Relaxed crystal structures

SbTeSe (C2/m), relaxed in r2SCAN+D4:
{"group": "C2/m", "cell": {"a": 14.298, "b": 4.194, "c": 6.782, "beta": 114.68}, "sites": [["Sb", "4i", 0.2297, 0, 0.2407], ["Te", "4i", 0.4175, 0, 0.059], ["Se", "4i", 0.1352, 0, 0.4889]]}

ErSeI (Pmmn), relaxed in r2SCAN+D4:
{"group": "Pmmn", "origin": 2, "cell": {"a": 4.175, "b": 5.57, "c": 9.047}, "sites": [["Er", "2a", 0.25, 0.25, 0.1232], ["Se", "2b", 0.25, 0.75, 0.0878], ["I", "2b", 0.25, 0.75, 0.6382]]}

AlGePo (R-3m), relaxed in r2SCAN+D4:
{"group": "R-3m", "cell": {"a": 4.133, "c": 36.274}, "sites": [["Al", "6c", 0, 0, 0.2453], ["Ge", "6c", 0, 0, 0.1777], ["Po", "6c", 0, 0, 0.384]]}

AlGeSe (R-3m), relaxed in r2SCAN+D4:
{"group": "R-3m", "cell": {"a": 3.859, "c": 33.935}, "sites": [["Al", "6c", 0, 0, 0.2518], ["Ge", "6c", 0, 0, 0.1799], ["Se", "6c", 0, 0, 0.3834]]}

AsSe2 (C2/m), relaxed in r2SCAN+D4:
{"group": "C2/m", "cell": {"a": 14.011, "b": 3.875, "c": 8.835, "beta": 142.96}, "sites": [["As", "4i", 0.2707, 0, 0.2028], ["Se", "4i", 0.6355, 0, 0.2026], ["Se", "4i", 0.0682, 0, 0.7614]]}
